Relaxed crystal structures

Mg2InN (P63/mmc), relaxed in r2SCAN+rVV10:
{"group": "P6_3/mmc", "cell": {"a": 3.203, "c": 15.127}, "sites": [["Mg", "4f", "1/3", "2/3", 0.5678], ["In", "2c", "1/3", "2/3", 0.25], ["N", "2a", 0, 0, 0]]}

Na2Zr2In2N (P-3m1), relaxed in r2SCAN+rVV10:
{"group": "P-3m1", "cell": {"a": 3.335, "c": 15.803}, "sites": [["N", "1a", 0, 0, 0], ["Zr", "2d", "1/3", "2/3", 0.0765], ["In", "2d", "2/3", "1/3", 0.2346], ["Na", "2d", "1/3", "2/3", 0.3987]]}

Na2Th2In2N (P-3m1), relaxed in r2SCAN+rVV10:
{"group": "P-3m1", "cell": {"a": 3.648, "c": 16.419}, "sites": [["N", "1a", 0, 0, 0], ["Th", "2d", "1/3", "2/3", 0.0866], ["In", "2d", "2/3", "1/3", 0.2501], ["Na", "2d", "1/3", "2/3", 0.403]]}

Ba4InN2 (C2/m), relaxed in r2SCAN+rVV10:
{"group": "C2/m", "cell": {"a": 6.805, "b": 3.989, "c": 17.068, "beta": 100.99}, "sites": [["Ba", "4i", 0.1619, 0, 0.3608], ["Ba", "4i", 0.2588, 0, 0.819], ["In", "2a", 0, 0, 0], ["N", "4i", 0.4549, 0, 0.2754]]}

Na2LaInPb4 (I4/mmm), relaxed in r2SCAN+rVV10:
{"group": "I4/mmm", "cell": {"a": 4.798, "c": 19.675}, "sites": [["La", "2a", 0, 0, 0], ["In", "2b", 0, 0, 0.5], ["Pb", "8g", 0, 0.5, 0.127], ["Na", "4e", 0, 0, 0.2471]]}

KLaIn2Pb2 (I4/mmm), relaxed in r2SCAN+rVV10:
{"group": "I4/mmm", "cell": {"a": 4.861, "c": 29.987}, "sites": [["In", "4c", 0, 0.5, 0], ["La", "4e", 0, 0, 0.0771], ["In", "4e", 0, 0, 0.4212], ["Pb", "8g", 0, 0.5, 0.1578], ["K", "4e", 0, 0, 0.2471]]}

Na4Zr4In3N2 (P3m1), relaxed in r2SCAN+rVV10:
{"group": "P3m1", "cell": {"a": 3.333, "c": 29.563}, "sites": [["In", "1c", "2/3", "1/3", 0], ["Zr", "1b", "1/3", "2/3", 0.0827], ["N", "1a", 0, 0, 0.124], ["Zr", "1c", "2/3", "1/3", 0.1648], ["In", "1b", "1/3", "2/3", 0.2495], ["Na", "1c", "2/3", "1/3", 0.3372], ["Na", "1a", 0, 0, 0.4459], ["Na", "1b", "1/3", "2/3", 0.5542], ["Na", "1c", "2/3", "1/3", 0.6628], ["In", "1b", "1/3", "2/3", 0.7505], ["Zr", "1c", "2/3", "1/3", 0.8352], ["N", "1a", 0, 0, 0.876], ["Zr", "1b", "1/3", "2/3", 0.9173]]}

Zr2Hg4In2N (P-3m1), relaxed in r2SCAN+rVV10:
{"group": "P-3m1", "cell": {"a": 3.308, "c": 19.563}, "sites": [["N", "1a", 0, 0, 0], ["Zr", "2d", "1/3", "2/3", 0.0638], ["In", "2d", "2/3", "1/3", 0.1883], ["Hg", "2c", 0, 0, 0.3126], ["Hg", "2d", "1/3", "2/3", 0.4375]]}

Ba2InN (Cmcm), relaxed in r2SCAN+rVV10:
{"group": "Cmcm", "cell": {"a": 3.785, "b": 22.003, "c": 5.665}, "sites": [["Ba", "4c", 0, 0.285, 0.25], ["Ba", "4c", 0, 0.114, 0.25], ["In", "4c", 0, 0.465, 0.25], ["N", "4c", 0, 0.6987, 0.25]]}

KNaLaInPb4 (P4/mmm), relaxed in r2SCAN:
{"group": "P4/mmm", "cell": {"a": 4.93, "c": 10.056}, "sites": [["La", "1a", 0, 0, 0], ["In", "1c", 0.5, 0.5, 0], ["Pb", "4i", 0, 0.5, 0.2399], ["K", "1b", 0, 0, 0.5], ["Na", "1d", 0.5, 0.5, 0.5]]}

KNaThIn2Pb3 (Pmm2), relaxed in r2SCAN:
{"group": "Pmm2", "cell": {"a": 4.786, "b": 4.884, "c": 10.1}, "sites": [["Th", "1a", 0, 0, 0], ["In", "1d", 0.5, 0.5, 0.0096], ["In", "1b", 0, 0.5, 0.237], ["Pb", "1c", 0.5, 0, 0.2471], ["Pb", "1b", 0, 0.5, 0.7605], ["Pb", "1c", 0.5, 0, 0.765], ["K", "1a", 0, 0, 0.5035], ["Na", "1d", 0.5, 0.5, 0.5007]]}

Na2ThIn2Pb3 (Imm2), relaxed in r2SCAN+rVV10:
{"group": "Imm2", "cell": {"a": 4.677, "b": 4.761, "c": 19.643}, "sites": [["Th", "2a", 0, 0, 0], ["In", "2a", 0, 0, 0.507], ["In", "2b", 0, 0.5, 0.125], ["Pb", "2b", 0, 0.5, 0.6299], ["Pb", "2b", 0, 0.5, 0.8738], ["Pb", "2b", 0, 0.5, 0.3749], ["Na", "2a", 0, 0, 0.2472], ["Na", "2a", 0, 0, 0.7533]]}

Ca2Tl2In2N (P-3m1), relaxed in r2SCAN:
{"group": "P-3m1", "cell": {"a": 3.587, "c": 15.679}, "sites": [["N", "1a", 0, 0, 0], ["Ca", "2d", "1/3", "2/3", 0.0792], ["In", "2d", "2/3", "1/3", 0.2591], ["Tl", "2d", "1/3", "2/3", 0.4175]]}

Ca2Tl3InN (R3m), relaxed in r2SCAN:
{"group": "R3m", "cell": {"a": 3.598, "c": 46.893}, "sites": [["N", "3a", 0, 0, 0], ["Ca", "3a", 0, 0, 0.6936], ["Ca", "3a", 0, 0, 0.3074], ["In", "3a", 0, 0, 0.4195], ["Tl", "3a", 0, 0, 0.1385], ["Tl", "3a", 0, 0, 0.8606], ["Tl", "3a", 0, 0, 0.5817]]}

Ca2Tl3InN (P3m1), relaxed in r2SCAN+rVV10:
{"group": "P3m1", "cell": {"a": 3.573, "c": 15.547}, "sites": [["N", "1a", 0, 0, 0], ["Ca", "1b", "1/3", "2/3", 0.0807], ["In", "1c", "2/3", "1/3", 0.2602], ["Tl", "1a", 0, 0, 0.4161], ["Tl", "1c", "2/3", "1/3", 0.5807], ["Tl", "1b", "1/3", "2/3", 0.7451], ["Ca", "1c", "2/3", "1/3", 0.9212]]}
